Relaxed structures: P-6c2 BaTiSi3O9(11-20) on P42/mnm SnO2(101)

1 cell of BaTiSi3O9(11-20) on 4 of SnO2(101), with [0001] along [010]; the film is strained by −0.2% and −2.9% in the plane and +1.5% along its normal. The learned potential PET-MAD placed the film on the substrate, for up to three pairs of terminations. DFT then relaxed up to 6 Å on each side of the interface, with the rest of the substrate held and the rest of the film rigid, and the same atoms of each slab alone.

The interface (12 Ba, 220 O, 36 Si, 56 Sn and 12 Ti atoms), relaxed in r2SCAN+rVV10:
336
Lattice="9.5039 0 0 0 11.4633 0 0 0 53.76" pbc="T T F"
O 0.876 0.989 6.741
O 5.628 0.989 6.741
O 1.494 3.851 6.74
O 6.246 3.851 6.74
O 0.876 6.72 6.741
O 5.628 6.72 6.741
O 1.494 9.583 6.74
O 6.246 9.583 6.74
Sn 2.195 2.227 7.614
Sn 6.947 2.227 7.614
Sn 0.182 5.092 7.614
Sn 4.934 5.092 7.614
Sn 2.195 7.959 7.614
Sn 6.947 7.959 7.614
Sn 0.182 10.824 7.614
Sn 4.934 10.824 7.614
O 3.286 0.513 8.312
O 8.038 0.513 8.312
O 3.84 3.379 8.314
O 8.592 3.379 8.314
O 3.286 6.245 8.312
O 8.038 6.245 8.312
O 3.84 9.11 8.314
O 8.592 9.11 8.314
O 1.455 2.027 9.495
O 6.207 2.027 9.495
O 0.92 4.892 9.496
O 5.672 4.892 9.496
O 1.455 7.759 9.495
O 6.207 7.759 9.495
O 0.92 10.623 9.496
O 5.672 10.623 9.496
Sn 2.407 0.357 10.221
Sn 7.159 0.357 10.221
Sn 4.72 3.222 10.221
Sn 9.472 3.222 10.221
Sn 2.407 6.088 10.221
Sn 7.159 6.088 10.221
Sn 4.72 8.953 10.221
Sn 9.472 8.953 10.221
O 3.825 1.568 11.042
O 8.577 1.568 11.042
O 3.3 4.433 11.04
O 8.052 4.433 11.04
O 3.825 7.3 11.042
O 8.577 7.3 11.042
O 3.3 10.165 11.04
O 8.052 10.165 11.04
O 1.452 0.232 12.069
O 6.204 0.232 12.069
O 0.923 3.098 12.069
O 5.676 3.098 12.069
O 1.452 5.964 12.069
O 6.204 5.964 12.069
O 0.923 8.829 12.069
O 5.676 8.829 12.069
Sn 0 1.436 12.881
Sn 4.752 1.436 12.881
Sn 2.376 4.302 12.881
Sn 7.128 4.302 12.881
Sn 0 7.168 12.881
Sn 4.752 7.168 12.881
Sn 2.376 10.034 12.881
Sn 7.128 10.034 12.881
O 3.3 2.64 13.693
O 8.052 2.64 13.693
O 3.828 5.506 13.693
O 8.58 5.506 13.693
O 3.3 8.372 13.693
O 8.052 8.372 13.693
O 3.828 11.238 13.693
O 8.58 11.238 13.693
O 0.923 1.306 14.726
O 5.676 1.306 14.726
O 1.452 4.172 14.726
O 6.204 4.172 14.726
O 0.923 7.037 14.726
O 5.676 7.037 14.726
O 1.452 9.903 14.726
O 6.204 9.903 14.726
Sn 2.376 2.51 15.538
Sn 7.128 2.51 15.538
Sn 0 5.376 15.538
Sn 4.752 5.376 15.538
Sn 2.376 8.242 15.538
Sn 7.128 8.242 15.538
Sn 0 11.107 15.538
Sn 4.752 11.107 15.538
O 3.3 0.848 16.35
O 8.052 0.848 16.35
O 3.828 3.714 16.35
O 8.58 3.714 16.35
O 3.3 6.58 16.35
O 8.052 6.58 16.35
O 3.828 9.446 16.35
O 8.58 9.446 16.35
O 1.452 2.38 17.383
O 6.204 2.38 17.383
O 0.923 5.246 17.383
O 5.676 5.246 17.383
O 1.452 8.111 17.383
O 6.204 8.111 17.383
O 0.923 10.977 17.383
O 5.676 10.977 17.383
Sn 2.376 0.718 18.195
Sn 7.128 0.718 18.195
Sn 0 3.584 18.195
Sn 4.752 3.584 18.195
Sn 2.376 6.45 18.195
Sn 7.128 6.45 18.195
Sn 0 9.316 18.195
Sn 4.752 9.316 18.195
O 3.828 1.922 19.007
O 8.58 1.922 19.007
O 3.3 4.788 19.007
O 8.052 4.788 19.007
O 3.828 7.654 19.007
O 8.58 7.654 19.007
O 3.3 10.52 19.007
O 8.052 10.52 19.007
O 6.24 0.587 20.046
O 5.691 3.447 20.031
O 6.206 6.321 20.028
O 1.468 0.588 20.058
O 0.921 3.464 20.051
O 1.454 6.341 20.053
O 0.891 9.217 20.055
O 5.657 9.203 20.053
Sn 0.003 1.789 20.836
Sn 4.815 1.782 20.829
Sn 2.365 4.684 20.848
Sn 7.105 4.657 20.846
Sn 4.753 7.535 20.837
Sn 0.002 7.557 20.866
Sn 2.364 10.373 20.884
Sn 7.128 10.361 20.86
O 3.313 2.977 21.532
O 3.875 0.12 21.583
O 8.591 0.123 21.595
O 8.067 3.007 21.646
O 3.901 5.806 21.583
O 8.597 5.845 21.581
O 3.184 8.628 21.585
O 8.041 8.718 21.684
O 0.85 1.62 22.728
O 5.731 7.412 22.651
O 5.683 1.723 22.784
O 1.518 4.463 22.777
O 6.28 4.556 22.757
O 0.885 7.353 22.758
O 1.48 10.243 22.82
O 6.349 10.4 22.771
Sn 2.478 2.681 23.307
Sn 4.698 0.006 23.446
Sn 9.356 5.669 23.426
Sn 4.752 5.809 23.444
Sn 9.294 11.376 23.476
Sn 7.308 2.875 23.555
Sn 2.444 8.492 23.55
Sn 7.19 8.61 23.619
O 4.137 9.592 23.862
O 3.157 1.086 24.192
O 3.977 3.858 24.194
O 3.132 6.698 24.198
O 8.157 1.304 24.447
O 8.694 4.11 24.414
O 8.161 6.963 24.419
O 8.627 9.791 24.393
O 5.923 8.469 25.24
O 5.392 5.568 25.395
O 6.267 3.164 25.601
Si 4.848 4.033 25.58
Si 4.499 9.259 25.574
O 2.893 8.79 25.687
O 4.842 10.922 25.656
O 4.19 1.813 26.545
Si 5.087 0.533 26.844
O 6.673 0.753 26.808
O 3.764 4.17 26.776
Ba 7.214 6.798 26.851
Ti 7.42 2.401 27.001
Ba 2.707 6.646 27.01
O 0.37 10.271 27.01
O 4.782 8.932 27.354
O 8.948 1.478 27.485
Ti 2.805 2.672 27.472
Si 0.488 0.291 27.716
O 1.927 1.004 27.728
O 1.361 3.873 27.692
O 8.236 4.039 27.771
O 4.718 11.406 28.313
Si 0.263 9.454 28.471
O 6.29 2.473 28.587
Si 0.08 4.088 28.661
O 8.467 8.54 28.718
Si 4.92 9.815 28.703
O 1.53 8.506 28.777
O 5.199 4.845 28.96
O 3.6 2.705 29.095
O 0.246 11.022 29.218
Si 5.116 3.276 29.309
O 0.23 5.585 29.348
O 3.645 6.898 29.517
O 6.294 7.052 29.522
O 6.293 9.755 29.563
O 3.733 9.652 29.771
Si 5.016 6.166 29.909
O 0.153 3.044 29.951
Ti 2.608 8.306 30.407
Ti 7.368 8.362 30.374
Ba 2.655 0.556 30.512
Ba 7.395 0.658 30.454
O 5.229 3 30.91
Si 0.238 6.133 30.898
O 1.558 9.74 31.179
O 8.432 9.739 31.178
O 1.563 6.959 31.286
O 8.428 6.963 31.285
O 4.991 5.598 31.445
Si 0.241 3.24 31.61
O 0.241 4.841 31.924
O 3.674 8.247 32.042
O 6.313 8.247 32.039
O 1.56 2.516 32.148
O 8.424 2.517 32.145
Si 4.995 4.092 32.099
Si 0.243 9.822 32.088
O 4.994 10.572 32.265
Si 4.994 8.971 32.577
O 0.241 11.329 32.742
O 3.674 1.229 32.901
O 6.314 1.229 32.901
O 3.68 4.009 33.008
O 6.309 4.011 33.009
Si 4.994 0.407 33.27
O 0.244 8.76 33.337
Ti 2.619 2.585 33.775
Ti 7.371 2.585 33.777
Ba 2.617 6.417 33.775
Ba 7.371 6.418 33.776
O 4.997 8.76 34.215
Si 0.243 0.407 34.281
O 1.558 4.008 34.544
O 8.432 4.007 34.543
O 8.428 1.231 34.65
O 1.563 1.228 34.651
O 4.991 11.33 34.81
Si 0.241 8.972 34.975
O 0.241 10.573 35.288
O 3.674 2.515 35.406
O 6.313 2.516 35.404
Si 0.243 4.09 35.453
O 1.56 8.248 35.513
O 8.424 8.248 35.51
Si 4.995 9.824 35.463
O 4.994 4.841 35.629
Si 4.994 3.24 35.942
O 0.241 5.597 36.106
O 3.674 6.961 36.266
O 6.314 6.96 36.266
O 3.68 9.741 36.373
O 6.309 9.742 36.373
Si 4.994 6.139 36.634
O 0.244 3.028 36.702
Ba 2.617 0.686 37.139
Ba 7.371 0.687 37.141
Ti 2.619 8.316 37.139
Ti 7.371 8.317 37.141
O 4.997 3.028 37.58
Si 0.243 6.139 37.646
O 1.558 9.74 37.908
O 8.432 9.739 37.908
O 1.563 6.959 38.015
O 8.428 6.963 38.014
O 4.991 5.598 38.174
Si 0.241 3.24 38.34
O 0.241 4.841 38.653
Si 4.995 4.092 38.828
O 3.674 8.247 38.771
O 6.313 8.247 38.769
Si 0.243 9.822 38.818
O 1.56 2.516 38.877
O 8.424 2.517 38.874
O 4.994 10.572 38.994
Si 4.994 8.971 39.306
O 0.241 11.329 39.471
O 3.674 1.229 39.63
O 6.314 1.229 39.631
O 3.68 4.009 39.737
O 6.309 4.011 39.738
Si 4.991 0.406 40.02
O 0.224 8.699 40.008
Ba 2.523 6.264 40.328
Ba 7.457 6.289 40.326
Ti 2.613 2.574 40.555
Ti 7.373 2.579 40.552
Si 0.247 0.421 41.011
O 5.008 8.707 40.956
O 1.512 3.995 41.245
O 8.436 4.035 41.275
O 1.585 1.181 41.392
O 8.432 1.218 41.388
Si 0.25 8.972 41.6
O 4.976 11.242 41.557
O 0.224 10.524 41.972
O 3.668 2.623 42.116
O 6.314 2.59 42.096
O 1.579 8.199 42.099
Si 0.235 4.069 42.232
O 8.475 8.168 42.17
Si 5.025 9.748 42.234
O 0.279 5.585 42.89
Si 5 2.796 42.998
O 3.657 6.682 43.001
O 6.323 6.759 43.17
O 3.78 9.491 43.237
O 6.325 9.564 43.169
Si 4.998 5.943 43.289
O 0.233 2.98 43.409
O 5.044 4.41 43.511
Ti 2.459 8.22 43.674
Ti 7.571 8.235 43.729
Ba 2.62 0.815 44.025
Ba 7.405 0.847 44.02
O 4.993 1.809 44.232
Si 0.296 6.017 44.487
O 1.524 9.592 44.57
O 1.622 6.953 44.712
O 8.516 7.006 44.727
O 8.402 9.631 44.718
Si 0.256 3.073 45.131
O 0.271 4.717 45.403
O 1.615 2.376 45.526
O 8.413 2.372 45.569
Si 0.264 9.689 45.577
O 0.374 10.175 47.006

The strained slab of P-6c2 BaTiSi3O9(11-20) alone (12 Ba, 108 O, 36 Si and 12 Ti atoms), relaxed in r2SCAN+rVV10:
168
Lattice="9.5039 0 0 0 11.4633 0 0 0 35.84" pbc="T T F"
O 6.064 8.663 6.93
O 3.319 8.394 7.263
O 4.494 10.767 7.407
Si 4.685 9.134 7.55
O 3.767 1.719 8.142
O 6.309 1.139 8.173
O 6.143 3.82 8.31
Si 4.828 0.515 8.375
Ba 7.311 7.478 8.489
O 3.52 4.282 8.677
O 5.134 6.326 8.674
Si 5.019 4.795 8.849
Ba 2.527 6.863 8.838
O 0.207 10.198 8.961
Ti 7.15 2.46 9.122
Ti 2.637 2.656 9.202
O 4.979 8.958 9.273
O 8.555 1.245 9.506
O 1.161 3.805 9.467
Si 0.288 0.257 9.634
O 1.666 1.047 9.565
O 8.124 3.943 9.918
O 4.745 11.458 9.971
Si 0.241 9.446 10.46
Si 0.052 4.058 10.603
Si 4.954 9.93 10.55
O 6.142 2.244 10.672
O 1.525 8.522 10.704
O 8.462 8.518 10.699
O 5.108 4.702 10.788
O 3.474 2.618 10.86
O 0.236 10.997 11.163
Si 4.942 3.108 11.261
O 0.274 5.554 11.268
O 3.634 6.873 11.418
O 6.316 6.979 11.428
O 6.285 9.81 11.485
O 3.726 9.7 11.588
Si 5.006 6.148 11.78
O 0.229 3.006 11.876
Ti 2.639 8.32 12.31
Ti 7.335 8.344 12.286
Ba 2.571 0.579 12.391
Ba 7.451 0.619 12.426
O 5.043 2.961 12.848
Si 0.24 6.131 12.8
O 1.556 9.74 13.085
O 8.43 9.738 13.084
O 1.561 6.959 13.192
O 8.426 6.962 13.191
O 4.989 5.598 13.351
Si 0.239 3.24 13.516
O 0.239 4.841 13.829
O 3.672 8.246 13.947
O 6.311 8.247 13.945
Si 4.993 4.091 14.005
Si 0.241 9.821 13.994
O 1.558 2.516 14.054
O 8.422 2.516 14.051
O 4.992 10.572 14.17
Si 4.992 8.971 14.483
O 0.239 11.328 14.647
O 3.672 1.229 14.807
O 6.312 1.228 14.807
O 3.678 4.009 14.914
O 6.307 4.01 14.915
Si 4.992 0.407 15.175
O 0.241 8.759 15.243
Ti 2.617 2.584 15.68
Ti 7.369 2.585 15.682
Ba 2.615 6.417 15.68
Ba 7.369 6.418 15.682
O 4.995 8.759 16.121
Si 0.241 0.407 16.187
O 1.556 4.008 16.45
O 8.43 4.007 16.449
O 1.561 1.227 16.556
O 8.426 1.23 16.555
O 4.989 11.33 16.715
Si 0.239 8.972 16.881
O 0.239 10.573 17.194
O 3.672 2.515 17.312
O 6.311 2.515 17.31
Si 0.241 4.09 17.358
O 1.558 8.247 17.418
O 8.422 8.248 17.416
Si 4.993 9.823 17.369
O 4.992 4.84 17.535
Si 4.992 3.239 17.848
O 0.239 5.597 18.012
O 3.672 6.961 18.171
O 6.312 6.96 18.172
O 3.678 9.741 18.279
O 6.307 9.742 18.279
Si 4.992 6.138 18.54
O 0.241 3.028 18.608
Ba 2.615 0.685 19.045
Ba 7.369 0.686 19.047
Ti 2.617 8.316 19.045
Ti 7.369 8.316 19.047
O 4.995 3.028 19.486
Si 0.241 6.138 19.552
O 1.556 9.74 19.814
O 8.43 9.738 19.814
O 1.561 6.959 19.921
O 8.426 6.962 19.92
O 4.989 5.598 20.08
Si 0.239 3.24 20.245
O 0.239 4.841 20.559
Si 4.993 4.091 20.734
O 3.672 8.246 20.677
O 6.311 8.247 20.674
Si 0.241 9.821 20.723
O 1.558 2.516 20.783
O 8.422 2.516 20.78
O 4.992 10.572 20.9
Si 4.992 8.971 21.212
O 0.239 11.328 21.377
O 3.672 1.229 21.536
O 6.312 1.228 21.536
O 3.678 4.009 21.643
O 6.307 4.01 21.644
Si 4.989 0.405 21.925
O 0.222 8.699 21.914
Ba 2.521 6.263 22.234
Ba 7.455 6.289 22.232
Ti 2.611 2.574 22.461
Ti 7.371 2.578 22.458
Si 0.245 0.421 22.917
O 5.006 8.707 22.862
O 1.51 3.995 23.151
O 8.434 4.034 23.181
O 1.583 1.18 23.298
O 8.43 1.218 23.294
Si 0.247 8.971 23.506
O 4.974 11.242 23.463
O 0.221 10.524 23.878
O 3.666 2.622 24.022
O 6.311 2.59 24.002
O 1.577 8.199 24.005
Si 0.233 4.068 24.137
O 8.473 8.168 24.076
Si 5.023 9.748 24.14
O 0.277 5.584 24.796
Si 4.997 2.795 24.904
O 3.655 6.681 24.907
O 6.321 6.758 25.076
O 3.778 9.49 25.142
O 6.323 9.563 25.075
Si 4.996 5.942 25.195
O 0.231 2.98 25.315
O 5.042 4.41 25.416
Ti 2.457 8.219 25.58
Ti 7.569 8.235 25.635
Ba 2.618 0.815 25.93
Ba 7.403 0.846 25.926
O 4.991 1.808 26.138
Si 0.294 6.017 26.392
O 1.522 9.592 26.476
O 1.62 6.952 26.618
O 8.514 7.006 26.633
O 8.4 9.631 26.623
Si 0.254 3.072 27.036
O 0.269 4.717 27.308
O 1.613 2.375 27.432
O 8.411 2.371 27.475
Si 0.262 9.689 27.483
O 0.371 10.174 28.911
